Relaxed structures: Ac2SH4

In Ac2SH4, every S atom was replaced by O or Se. Each began in the structure of Ac2SH4, and the atoms and the lattice relaxed within its symmetry.

Ac2SH4 (R-3m), relaxed in TM (VASP):
{"group": "R-3m", "cell": {"a": 4.171, "c": 22.623}, "sites": [["Ac", "6c", 0, 0, 0.246], ["H", "6c", 0, 0, 0.1353], ["H", "6c", 0, 0, 0.431], ["S", "3a", 0, 0, 0]]}

Ac2OH4 (R-3m), unstable to distortion according to a learned potential, relaxed in PBEsol (VASP):
{"group": "R-3m", "cell": {"a": 4.048, "c": 19.945}, "sites": [["Ac", "6c", 0, 0, 0.2598], ["H", "6c", 0, 0, 0.1351], ["H", "6c", 0, 0, 0.4033], ["O", "3a", 0, 0, 0]]}

Ac2OH4 (R-3m), unstable to distortion according to a learned potential, relaxed in r2SCAN (VASP):
{"group": "R-3m", "cell": {"a": 4.081, "c": 20.314}, "sites": [["Ac", "6c", 0, 0, 0.2591], ["H", "6c", 0, 0, 0.1357], ["H", "6c", 0, 0, 0.4055], ["O", "3a", 0, 0, 0]]}

Ac2OH4 (R-3m), unstable to distortion according to a learned potential, relaxed in TM (VASP):
{"group": "R-3m", "cell": {"a": 4.07, "c": 20.037}, "sites": [["Ac", "6c", 0, 0, 0.2595], ["H", "6c", 0, 0, 0.135], ["H", "6c", 0, 0, 0.4037], ["O", "3a", 0, 0, 0]]}

Ac2SeH4 (R-3m), relaxed in PBEsol (VASP):
{"group": "R-3m", "cell": {"a": 4.183, "c": 23.101}, "sites": [["Ac", "6c", 0, 0, 0.2437], ["H", "6c", 0, 0, 0.1352], ["H", "6c", 0, 0, 0.4334], ["Se", "3a", 0, 0, 0]]}

Ac2SeH4 (R-3m), relaxed in r2SCAN (VASP):
{"group": "R-3m", "cell": {"a": 4.232, "c": 23.545}, "sites": [["Ac", "6c", 0, 0, 0.2435], ["H", "6c", 0, 0, 0.1361], ["H", "6c", 0, 0, 0.4326], ["Se", "3a", 0, 0, 0]]}

Ac2SeH4 (R-3m), relaxed in TM (VASP):
{"group": "R-3m", "cell": {"a": 4.204, "c": 23.275}, "sites": [["Ac", "6c", 0, 0, 0.2434], ["H", "6c", 0, 0, 0.1355], ["H", "6c", 0, 0, 0.4331], ["Se", "3a", 0, 0, 0]]}

Ac2SeH4 (R-3m), held on the lattice of Ac2SH4, relaxed in HSE06 (VASP):
{"group": "R-3m", "cell": {"a": 4.181, "c": 22.778}, "sites": [["Ac", "6c", 0, 0, 0.2435], ["H", "6c", 0, 0, 0.135], ["H", "6c", 0, 0, 0.4334], ["Se", "3a", 0, 0, 0]]}

Ac2SeH4 (R-3m), held on the lattice of Ac2SH4, relaxed in PBEsol (VASP):
{"group": "R-3m", "cell": {"a": 4.15, "c": 22.433}, "sites": [["Ac", "6c", 0, 0, 0.2435], ["H", "6c", 0, 0, 0.1342], ["H", "6c", 0, 0, 0.4347], ["Se", "3a", 0, 0, 0]]}

Ac2SeH4 (R-3m), held on the lattice of Ac2SH4, relaxed in r2SCAN (VASP):
{"group": "R-3m", "cell": {"a": 4.196, "c": 22.896}, "sites": [["Ac", "6c", 0, 0, 0.2433], ["H", "6c", 0, 0, 0.1354], ["H", "6c", 0, 0, 0.4337], ["Se", "3a", 0, 0, 0]]}

Ac2SeH4 (R-3m), held on the lattice of Ac2SH4, relaxed in TM (VASP):
{"group": "R-3m", "cell": {"a": 4.171, "c": 22.624}, "sites": [["Ac", "6c", 0, 0, 0.2432], ["H", "6c", 0, 0, 0.1347], ["H", "6c", 0, 0, 0.4351], ["Se", "3a", 0, 0, 0]]}
